Relaxed crystal structures

Mg2Si5N8 (Cc), relaxed in r2SCAN+rVV10:
{"group": "Cc", "cell": {"a": 14.086, "b": 5.347, "c": 9.526, "beta": 111.02}, "sites": [["Mg", "4a", 0, 0.2356, 0], ["Mg", "4a", 0.053, 0.2593, 0.6313], ["Si", "4a", 0.0299, 0.2258, 0.3197], ["Si", "4a", 0.22, 0.0051, 0.0176], ["Si", "4a", 0.2261, 0.3119, 0.2717], ["Si", "4a", 0.333, 0.1855, 0.8237], ["Si", "4a", 0.336, 0.4939, 0.5821], ["N", "4a", 0.0945, 0.0459, 0.4765], ["N", "4a", 0.1018, 0.3975, 0.2352], ["N", "4a", 0.2462, 0.014, 0.3546], ["N", "4a", 0.2592, 0.2791, 0.1144], ["N", "4a", 0.2912, 0.2249, 0.6323], ["N", "4a", 0.3183, 0.4868, 0.8918], ["N", "4a", 0.457, 0.0873, 0.897], ["N", "4a", 0.4641, 0.4826, 0.6759]]}

Si2(CN2)N2 (Pc), no spin, relaxed in r2SCAN+rVV10:
{"group": "Pc", "cell": {"a": 6.847, "b": 5.442, "c": 4.838, "beta": 101.18}, "sites": [["Si", "2a", 0, 0.1539, 0], ["Si", "2a", 0.1993, 0.3458, 0.555], ["C", "2a", 0.5997, 0.2498, 0.7275], ["N", "2a", 0.0521, 0.1251, 0.3604], ["N", "2a", 0.1463, 0.3755, 0.8867], ["N", "2a", 0.4427, 0.2754, 0.5647], ["N", "2a", 0.7567, 0.2239, 0.8863]]}
